Relaxed structures from a DFT study of CH2 adsorbed on Al-terminated θ-CuAl2(001)

They can include metastable forms and reference structures, such as a clean host or a free molecule. Learned potentials proposed many of the starting structures, and made any amorphous part.

A slab (Al64CCu24H2), relaxed in rev-vdW-DF2 with the first 48 atoms held:
91
Lattice="12.0884 0 0 0 12.0884 0 0 0 22.5" pbc="T T F"
Al 3.979 0.957 6
Al 10.023 0.957 6
Al 0.957 2.065 6
Al 7.001 2.065 6
Al 5.088 3.979 6
Al 11.132 3.979 6
Al 2.065 5.088 6
Al 8.11 5.088 6
Al 3.979 7.001 6
Al 10.023 7.001 6
Al 0.957 8.11 6
Al 7.001 8.11 6
Al 5.088 10.023 6
Al 11.132 10.023 6
Al 2.065 11.132 6
Al 8.11 11.132 6
Cu 0 0 7.218
Cu 6.044 0 7.218
Cu 3.022 3.022 7.218
Cu 9.066 3.022 7.218
Cu 0 6.044 7.218
Cu 6.044 6.044 7.218
Cu 3.022 9.066 7.218
Cu 9.066 9.066 7.218
Al 2.065 0.957 8.435
Al 8.11 0.957 8.435
Al 5.088 2.065 8.435
Al 11.132 2.065 8.435
Al 0.957 3.979 8.435
Al 7.001 3.979 8.435
Al 3.979 5.088 8.435
Al 10.023 5.088 8.435
Al 2.065 7.001 8.435
Al 8.11 7.001 8.435
Al 5.088 8.11 8.435
Al 11.132 8.11 8.435
Al 0.957 10.023 8.435
Al 7.001 10.023 8.435
Al 3.979 11.132 8.435
Al 10.023 11.132 8.435
Cu 0 0 9.653
Cu 6.044 0 9.653
Cu 3.022 3.022 9.653
Cu 9.066 3.022 9.653
Cu 0 6.044 9.653
Cu 6.044 6.044 9.653
Cu 3.022 9.066 9.653
Cu 9.066 9.066 9.653
Al 10.009 0.943 10.804
Al 3.96 0.954 10.815
Al 0.937 2.062 10.811
Al 6.959 2.107 10.817
Al 5.056 4.01 10.831
Al 11.129 3.959 10.81
Al 8.112 5.106 10.815
Al 10.021 6.982 10.815
Al 0.989 8.077 10.831
Al 7.004 8.129 10.811
Al 5.107 10.026 10.811
Al 11.174 9.981 10.818
Al 2.084 11.134 10.815
Al 8.123 11.145 10.804
Al 2.084 5.106 10.861
Al 3.96 6.982 10.861
Cu 6.038 0.03 12.12
Cu 2.993 3.037 12.13
Cu 9.036 3.027 12.12
Cu 0.014 6.014 12.129
Cu 6.029 6.073 12.13
Cu 3.052 9.052 12.129
Cu 9.097 9.06 12.12
Cu 0.005 12.057 12.12
Al 0.817 3.839 13.042
Al 5.228 8.25 13.042
Al 2.085 0.92 13.103
Al 8.137 0.928 13.084
Al 11.067 2 13.142
Al 5.091 2.113 13.106
Al 6.955 3.977 13.107
Al 9.985 5.108 13.102
Al 8.147 6.98 13.103
Al 11.179 8.112 13.105
Al 0.956 9.977 13.106
Al 7.067 10.088 13.143
Al 3.958 11.17 13.102
Al 9.993 11.162 13.083
Al 4.069 4.998 13.235
Al 1.967 7.1 13.24
C 3.019 6.047 14.553
H 2.384 5.412 15.195
H 3.654 6.682 15.195

A slab (Al64CCu24H2), relaxed in rev-vdW-DF2 with the first 48 atoms held:
91
Lattice="12.0884 0 0 0 12.0884 0 0 0 22.5" pbc="T T F"
Al 3.979 0.957 6
Al 10.023 0.957 6
Al 0.957 2.065 6
Al 7.001 2.065 6
Al 5.088 3.979 6
Al 11.132 3.979 6
Al 2.065 5.088 6
Al 8.11 5.088 6
Al 3.979 7.001 6
Al 10.023 7.001 6
Al 0.957 8.11 6
Al 7.001 8.11 6
Al 5.088 10.023 6
Al 11.132 10.023 6
Al 2.065 11.132 6
Al 8.11 11.132 6
Cu 0 0 7.218
Cu 6.044 0 7.218
Cu 3.022 3.022 7.218
Cu 9.066 3.022 7.218
Cu 0 6.044 7.218
Cu 6.044 6.044 7.218
Cu 3.022 9.066 7.218
Cu 9.066 9.066 7.218
Al 2.065 0.957 8.435
Al 8.11 0.957 8.435
Al 5.088 2.065 8.435
Al 11.132 2.065 8.435
Al 0.957 3.979 8.435
Al 7.001 3.979 8.435
Al 3.979 5.088 8.435
Al 10.023 5.088 8.435
Al 2.065 7.001 8.435
Al 8.11 7.001 8.435
Al 5.088 8.11 8.435
Al 11.132 8.11 8.435
Al 0.957 10.023 8.435
Al 7.001 10.023 8.435
Al 3.979 11.132 8.435
Al 10.023 11.132 8.435
Cu 0 0 9.653
Cu 6.044 0 9.653
Cu 3.022 3.022 9.653
Cu 9.066 3.022 9.653
Cu 0 6.044 9.653
Cu 6.044 6.044 9.653
Cu 3.022 9.066 9.653
Cu 9.066 9.066 9.653
Al 3.962 0.944 10.818
Al 0.957 2.088 10.788
Al 7.029 2.057 10.827
Al 5.142 3.935 10.763
Al 11.154 3.979 10.789
Al 8.125 5.089 10.828
Al 3.953 6.975 10.817
Al 10.011 6.984 10.818
Al 6.992 8.118 10.827
Al 0.914 8.163 10.764
Al 5.096 10.014 10.826
Al 11.124 10.05 10.827
Al 2.066 11.146 10.828
Al 8.129 11.151 10.809
Al 10.037 0.97 10.869
Al 2.035 5.057 10.85
Cu 6.038 0.004 12.121
Cu 3.034 3.025 12.095
Cu 6.044 6.046 12.147
Cu 0.004 6.056 12.095
Cu 3.023 9.065 12.147
Cu 9.071 9.06 12.12
Cu 12.081 0.058 12.152
Cu 9.125 3.014 12.152
Al 3.977 5.095 13.007
Al 2.075 6.996 13.007
Al 8.133 0.922 13.122
Al 2.081 0.982 13.127
Al 5.121 2.105 13.093
Al 11.406 2.339 13.071
Al 7.003 3.937 13.111
Al 10.05 5.103 13.127
Al 8.175 6.945 13.1
Al 11.171 8.143 13.094
Al 5.165 8.187 13.09
Al 0.916 10.024 13.112
Al 7.012 10.034 13.125
Al 3.923 11.196 13.099
Al 9.989 11.155 13.122
Al 1.201 4.224 13.424
C 2.459 5.48 14.466
H 3.22 5.017 15.137
H 2.002 6.238 15.144
